Relaxed structures from a DFT study of the aqueous oxidation of the In-P bond of In(OH)2(H2O)-PH2 (a cluster model of InP) by H2O2 with H3O⁺; 3 further explicit waters, its parts already together, multistep oxidation

They can include metastable forms and fragments. Learned potentials proposed many of the starting structures.

The reactants' complex (17 H, 1 In, 9 O and 1 P atoms, charge +1, singlet), relaxed in B3LYP-D4 in a continuum of water:
28
pbc="F F F"
O 0.028 1.892 -1.318
In -1.331 1.783 0.256
O -1.921 -0.308 -0.149
O 0.161 1.043 1.745
P -3.109 3.239 1.204
O -0.434 -1.201 -2.187
O -0.13 -0.09 -3.053
O -0.824 -1.451 2.037
O 2.163 0.886 -0.073
O 1.893 -1.653 -0.955
O 1.083 -3.152 1.209
H 1.515 1.377 -0.653
H -1.399 -0.667 -0.924
H -0.114 0.123 2.009
H 1.026 0.946 1.267
H -3.575 3.603 -0.09
H -2.222 4.347 1.305
H 0.453 -1.429 -1.783
H -0.094 0.692 -2.416
H -1.644 -0.855 0.635
H -1.29 -1.783 2.819
H -0.152 -2.144 1.787
H 2.986 1.398 -0.072
H 0.013 2.764 -1.743
H 2.125 -0.739 -0.644
H 2.639 -1.951 -1.498
H 1.418 -2.678 0.409
H 0.737 -3.994 0.878

The products' complex (17 H, 1 In, 9 O and 1 P atoms, charge +1, singlet), relaxed in B3LYP-D4 in a continuum of water:
28
pbc="F F F"
O -0.699 0.043 -1.732
In 1.036 0.954 -0.799
O -0.409 2.376 0.212
O 1.368 -0.005 1.011
P -2.731 0.097 1.261
O 2.268 -0.638 -1.897
O 1.93 2.522 -1.753
O 0.292 -2.46 -1.814
O -2.841 0.078 -0.246
O 0.305 -2.488 0.867
O 0.282 1.776 2.708
H -1.53 0.079 -1.161
H -0.265 2.314 1.201
H 2.317 -0.163 1.137
H 2.529 -0.366 -2.793
H -3.674 -0.727 1.9
H -1.488 -0.334 1.749
H -0.513 -0.919 -1.893
H 2.587 2.186 -2.382
H 0.246 -2.628 -0.832
H 0.08 -3.291 -2.264
H -0.27 3.306 -0.034
H 0.731 1.019 2.241
H 1.695 -1.442 -2.007
H -0.579 -2.461 1.261
H 0.665 -1.563 0.969
H -2.921 1.364 1.838
H -0.411 1.373 3.252

An intermediate (17 H, 1 In, 9 O and 1 P atoms, charge +1, singlet), relaxed in B3LYP-D4 in a continuum of water:
28
pbc="F F F"
O 0.791 2.428 -1.217
In -1.083 1.372 -0.299
O -2.325 -0.338 0.697
O 0.289 1.134 1.427
P -2.719 3.257 -0.263
O -0.536 -0.159 -1.7
O -1.482 -1.261 -1.714
O -0.474 -1.191 2.493
O 2.629 0.95 0.084
O 1.714 -1.35 -0.97
O 1.103 -2.92 1.184
H 0.817 2.365 -2.186
H -2.305 -0.986 -0.042
H 0.09 0.297 1.932
H 1.231 1.065 1.123
H -3.771 2.44 -0.761
H -2.327 3.717 -1.55
H 0.867 -0.92 -1.297
H -2.049 -1.047 -2.476
H -1.785 -0.747 1.42
H -0.539 -1.396 3.438
H 0.098 -1.895 2.077
H 3.568 1.04 0.308
H 1.614 1.984 -0.887
H 2.5 0.05 -0.313
H 2.121 -1.767 -1.744
H 1.33 -2.416 0.361
H 0.633 -3.71 0.876

An intermediate (17 H, 1 In, 9 O and 1 P atoms, charge +1, singlet), relaxed in B3LYP-D4 in a continuum of water:
28
pbc="F F F"
O 2.188 -1.53 0.972
In 0.713 -0.267 0.266
O -1.12 0.016 1.208
O -0.136 -2.013 -0.965
P 0.852 1.18 -1.889
O -0.504 1.971 -2.181
O 0.138 3.648 1.069
O -2.517 -2.409 0.304
O 1.95 -3.696 -0.55
O 1.612 1.476 1.473
O -1.897 2.162 -0.029
H 3.011 -1.045 1.134
H -1.692 -0.751 1.016
H -0.996 -2.296 -0.567
H 0.493 -2.778 -0.892
H 1.896 2.124 -1.907
H 1.098 0.445 -3.06
H -2.633 -3.185 0.876
H 0.512 4.223 0.384
H -1.714 1.301 0.484
H 2.19 -2.956 0.077
H -3.32 -2.374 -0.24
H -0.672 3.256 0.667
H 1.808 -4.474 0.01
H 1.089 2.323 1.351
H 1.626 1.301 2.428
H -1.118 2.064 -1.365
H -2.858 2.283 -0.074

An intermediate (17 H, 1 In, 9 O and 1 P atoms, charge +1, singlet), relaxed in B3LYP-D4 in a continuum of water:
28
pbc="F F F"
O -0.096 0.715 1.539
In -1.444 -0.429 0.419
O -3.281 -0.893 1.209
O -0.644 -2.329 1.517
P -0.498 -1.294 -1.824
O -2.321 1.378 -0.709
O 2.628 -0.674 -0.325
O -0.365 2.615 -1.992
O 0.981 -1.858 -1.79
O 1.539 1.834 -0.214
O 1.673 -1.145 2.207
H -0.559 1.291 2.165
H -3.956 -0.329 0.8
H 0.275 -2.133 1.833
H -0.581 -3.125 0.965
H -1.263 -2.35 -2.346
H -0.589 -0.327 -2.846
H 0.922 1.511 0.509
H 2.441 -0.934 0.609
H -0.199 2.19 -2.847
H 2.109 -1.111 3.071
H -1.614 1.886 -1.212
H 1.665 -1.355 -1.16
H -2.754 2.019 -0.122
H 0.406 2.366 -1.42
H 2.072 2.541 0.18
H 2.367 0.281 -0.356
H 1.085 -0.34 2.142

An intermediate (17 H, 1 In, 9 O and 1 P atoms, charge +1, singlet), relaxed in B3LYP-D4 in a continuum of water:
28
pbc="F F F"
O -1.407 1.496 -1.249
In 0.133 -0.242 -0.692
O 1.619 -1.576 0.02
O -0.011 -0.96 -2.636
P -0.177 1.123 1.538
O -1.738 -1.438 -0.088
O 1.743 1.343 -1.26
O -1.494 -2.353 2.395
O 0.617 0.633 2.843
O 0.252 3.216 -2.575
O 1.186 -1.86 2.522
H -0.952 2.171 -1.808
H 1.43 -1.842 1.524
H -0.639 -0.417 -3.136
H -1.678 -1.832 0.833
H -1.529 1.245 1.919
H 0.185 2.477 1.417
H -2.175 1.189 -1.758
H 2.434 0.959 -1.823
H -1.733 -3.286 2.505
H -0.519 -2.31 2.545
H 1.613 -2.389 -0.507
H 1.924 -2.264 3.002
H -1.882 -2.185 -0.692
H 0.277 3.239 -3.546
H 0.299 4.143 -2.293
H 1.33 2.068 -1.793
H 0.892 -0.349 2.793
